Relaxed crystal structures

LiMgB4 (P6/mmm), relaxed in r2SCAN:
{"group": "P6/mmm", "cell": {"a": 3.019, "c": 7.047}, "sites": [["Mg", "1a", 0, 0, 0], ["Li", "1b", 0, 0, 0.5], ["B", "4h", "1/3", "2/3", 0.2509]]}

LiMgB3 (R-3m), relaxed in r2SCAN:
{"group": "R-3m", "cell": {"a": 3.051, "c": 39.33}, "sites": [["Mg", "6c", 0, 0, 0.0452], ["Li", "6c", 0, 0, 0.1264], ["B", "6c", 0, 0, 0.3333], ["B", "6c", 0, 0, 0.4231], ["B", "6c", 0, 0, 0.2435]]}

Mg4BeB7 (P-6m2), relaxed in r2SCAN:
{"group": "P-6m2", "cell": {"a": 6.248, "c": 3.55}, "sites": [["Be", "1b", 0, 0, 0.5], ["B", "3k", 0.1768, 0.8232, 0.5], ["B", "3k", 0.4999, 0.5001, 0.5], ["B", "1f", "2/3", "1/3", 0.5], ["Mg", "1c", "1/3", "2/3", 0], ["Mg", "3j", 0.8309, 0.1691, 0]]}

Mg2MoB6 (P6/mmm), relaxed in r2SCAN:
{"group": "P6/mmm", "cell": {"a": 5.295, "c": 3.342}, "sites": [["Mo", "1a", 0, 0, 0], ["Mg", "2c", "1/3", "2/3", 0], ["B", "6k", 0.3295, 0, 0.5]]}

Mg2NbB6 (P6/mmm), relaxed in r2SCAN:
{"group": "P6/mmm", "cell": {"a": 5.339, "c": 3.39}, "sites": [["Nb", "1a", 0, 0, 0], ["Mg", "2c", "1/3", "2/3", 0], ["B", "6k", 0.3309, 0, 0.5]]}

NaMgB4 (P6/mmm), relaxed in r2SCAN:
{"group": "P6/mmm", "cell": {"a": 3.056, "c": 7.767}, "sites": [["Mg", "1a", 0, 0, 0], ["Na", "1b", 0, 0, 0.5], ["B", "4h", "1/3", "2/3", 0.2248]]}

LiMg5B12 (P6/mmm), relaxed in r2SCAN:
{"group": "P6/mmm", "cell": {"a": 5.283, "c": 7.037}, "sites": [["Li", "1a", 0, 0, 0], ["Mg", "2c", "1/3", "2/3", 0], ["Mg", "1b", 0, 0, 0.5], ["Mg", "2d", "1/3", "2/3", 0.5], ["B", "12n", 0.3327, 0, 0.25]]}

CaMgB4 (P6/mmm), relaxed in r2SCAN:
{"group": "P6/mmm", "cell": {"a": 3.134, "c": 7.606}, "sites": [["Mg", "1a", 0, 0, 0], ["Ca", "1b", 0, 0, 0.5], ["B", "4h", "1/3", "2/3", 0.2307]]}

MgTc2B2 (P4/mbm), relaxed in r2SCAN:
{"group": "P4/mbm", "cell": {"a": 5.872, "c": 3.07}, "sites": [["Mg", "2a", 0, 0, 0], ["Tc", "4h", 0.1712, 0.6712, 0.5], ["B", "4g", 0.3881, 0.8881, 0]]}

MgMo2B2 (P4/mbm), relaxed in r2SCAN:
{"group": "P4/mbm", "cell": {"a": 5.991, "c": 3.158}, "sites": [["Mg", "2a", 0, 0, 0], ["Mo", "4h", 0.1674, 0.6674, 0.5], ["B", "4g", 0.3898, 0.8898, 0]]}

MgRu2B2 (P4/mbm), relaxed in PBEsol:
{"group": "P4/mbm", "cell": {"a": 6.068, "c": 2.844}, "sites": [["Mg", "2a", 0, 0, 0], ["Ru", "4h", 0.1599, 0.6599, 0.5], ["B", "4g", 0.3793, 0.8793, 0]]}

MgTcRuB2 (Pmc21), relaxed in PBEsol:
{"group": "Pmc2_1", "cell": {"a": 2.954, "b": 5.944, "c": 5.979}, "sites": [["Mg", "2a", 0, 0.7452, 0], ["Tc", "2b", 0.5, 0.9166, 0.6643], ["Ru", "2b", 0.5, 0.5855, 0.3304], ["B", "2a", 0, 0.1299, 0.8861], ["B", "2a", 0, 0.3602, 0.1145]]}

KMgB4 (P6/mmm), relaxed in r2SCAN:
{"group": "P6/mmm", "cell": {"a": 3.072, "c": 8.559}, "sites": [["Mg", "1a", 0, 0, 0], ["K", "1b", 0, 0, 0.5], ["B", "4h", "1/3", "2/3", 0.2052]]}
